Relaxed point defects in Sn5Te7 (C2/m)

Each is one defect in a periodic cell, named by the atoms that it adds and removes. Nearby atoms may have rearranged, and its site needn't be the most stable one. Unless it was free, the lattice is the bulk crystal's, which may come from another functional.

One interstitial S atom (SSn30Te42), relaxed in r2SCAN+rVV10 with the lattice free:
73
Lattice="0.0001 -12.8273 -0.0003 -14.2969 -0.0001 0.039 -18.2019 19.2412 -12.862" pbc="T T T"
Sn -18.259 10.675 -12.812
Sn -18.259 14.968 -12.812
Sn -18.243 6.408 -12.607
Te -23.33 6.408 -12.363
Te -23.314 10.657 -12.344
Te -23.314 14.986 -12.344
Te -30.461 8.587 -12.194
Te -30.513 12.821 -12.223
Te -30.461 17.056 -12.194
Sn -21.377 4.271 -10.718
Sn -21.377 8.545 -10.718
Sn -28.319 10.734 -10.683
Sn -21.381 12.821 -10.672
Sn -28.319 14.909 -10.683
Sn -28.377 6.408 -10.576
Te -19.39 10.66 -10.054
Te -26.175 12.821 -10.129
Te -19.39 14.983 -10.054
Te -26.353 4.26 -10.047
Te -26.353 8.555 -10.047
Te -19.367 6.408 -9.921
S -17.015 -0.006 -8.502
Te -16.066 4.158 -8.351
Te -16.066 8.658 -8.351
Te -23.196 2.169 -8.264
Te -23.201 6.408 -8.335
Te -23.196 10.646 -8.263
Te -14.673 -0.006 -8.175
Sn -10.617 -0.006 -7.171
Sn -17.974 2.162 -7.238
Sn -10.631 4.289 -7.196
Sn -17.769 6.408 -7.208
Sn -10.631 8.527 -7.196
Sn -17.974 10.654 -7.238
Te -12.664 6.408 -6.465
Te -19.887 -0.006 -6.342
Te -19.722 4.303 -6.153
Te -19.722 8.513 -6.153
Te -12.407 -2.202 -6.014
Te -12.407 2.19 -6.014
Sn -14.662 4.229 -5.759
Sn -14.662 8.587 -5.758
Sn -21.831 6.408 -5.724
Sn -21.85 -2.156 -5.604
Sn -21.85 2.144 -5.604
Sn -14.456 -0.006 -5.265
Te -16.418 -2.08 -4.705
Te -16.418 2.068 -4.705
Te -9.249 -4.344 -4.591
Te -9.249 4.332 -4.591
Te -16.33 6.408 -4.622
Te -9.276 -0.006 -4.546
Te -6.155 -6.42 -2.804
Te -6.234 -2.155 -2.789
Te -6.234 2.143 -2.788
Te -13.45 -8.574 -2.725
Te -13.45 -4.265 -2.725
Te -13.381 -0.006 -2.515
Sn -4.215 -0.006 -2.375
Sn -4.158 -8.58 -2.331
Sn -4.158 -4.26 -2.331
Sn -11.443 -6.42 -2.243
Sn -11.37 -2.197 -2.219
Sn -11.37 2.185 -2.219
Te -9.136 -8.544 -0.658
Te -9.136 -4.296 -0.658
Te -2.008 -10.73 -0.598
Te -2.062 -6.42 -0.579
Te -2.008 -2.11 -0.598
Te -9.229 -0.006 -0.55
Sn -7.123 -6.42 -0.065
Sn -7.202 -10.702 0.006
Sn -7.202 -2.137 0.007
